Relaxed surfaces of CoAsS (Pca21)

Miller indices refer to the conventional cell with roughly a = 5.6 Å, b = 5.6 Å, c = 5.6 Å. A slab's termination, or an adsorbate's site, needn't be the most stable one. Unless it was free, the lattice is the bulk crystal's, which may come from another functional.

A (010) slab (8 As, 8 Co and 8 S atoms), relaxed in r2SCAN:
24
Lattice="5.5556 0 0 0 5.5613 0 0 0 23.6992" pbc="T T F"
S 2.004 0.704 7.06
S 4.782 2.077 7.06
Co 0.019 0.094 7.743
Co 2.797 2.687 7.743
As 0.645 3.445 8.261
As 3.423 4.897 8.261
As 0.691 0.669 9.818
As 3.469 2.112 9.818
Co 0.024 2.822 10.498
Co 2.802 5.52 10.498
S 2.136 3.434 11.115
S 4.914 4.908 11.115
S 2.136 0.654 12.585
S 4.914 2.127 12.585
Co 0.024 0.042 13.201
Co 2.802 2.739 13.201
As 0.691 3.45 13.881
As 3.469 4.892 13.881
As 0.645 0.664 15.438
As 3.423 2.116 15.438
Co 0.019 2.875 15.956
Co 2.797 5.467 15.956
S 2.004 3.484 16.64
S 4.782 4.858 16.64

A (100) slab (8 As, 8 Co and 8 S atoms), relaxed in r2SCAN:
24
Lattice="5.5556 0 0 0 5.5673 0 0 0 23.694" pbc="T T F"
S 4.835 0.646 7.084
As 3.519 3.38 7.073
Co 2.825 1.343 7.788
Co 5.498 4.267 7.847
S 2.11 4.84 8.222
As 0.646 2.053 8.289
As 3.436 2.106 9.81
S 4.886 4.865 9.819
Co 2.761 4.255 10.423
Co 5.553 1.363 10.483
S 2.102 0.753 11.103
As 0.644 3.533 11.122
S 4.88 0.753 12.591
As 3.422 3.533 12.572
Co 2.775 1.363 13.211
Co 5.539 4.255 13.271
As 0.658 2.106 13.884
S 2.109 4.865 13.875
As 3.424 2.053 15.405
S 4.888 4.84 15.472
Co 2.72 4.267 15.847
Co 0.047 1.343 15.906
S 2.057 0.646 16.61
As 0.741 3.38 16.621

A (001) slab (8 As, 8 Co and 8 S atoms), relaxed in r2SCAN with the first 12 atoms held:
24
Lattice="5.5613 0 0 0 5.5673 0 0 0 23.67" pbc="T T F"
S 2.127 0.728 9.788
S 4.908 4.84 9.788
Co 0.028 1.341 10.45
Co 2.809 4.227 10.45
As 3.447 2.057 11.104
As 0.666 3.51 11.104
S 0.654 0.728 12.566
S 3.434 4.84 12.566
Co 2.752 1.341 13.228
Co 5.533 4.227 13.228
As 4.895 2.057 13.882
As 2.115 3.51 13.882
S 0.725 0.694 7.049
S 3.506 4.874 7.049
Co 2.711 1.275 7.79
Co 5.492 4.292 7.79
As 4.893 2.047 8.271
As 2.113 3.52 8.271
S 2.215 0.723 15.443
S 4.996 4.845 15.443
Co 0.117 1.363 15.866
Co 2.898 4.204 15.866
As 3.684 2.14 16.607
As 0.904 3.428 16.607
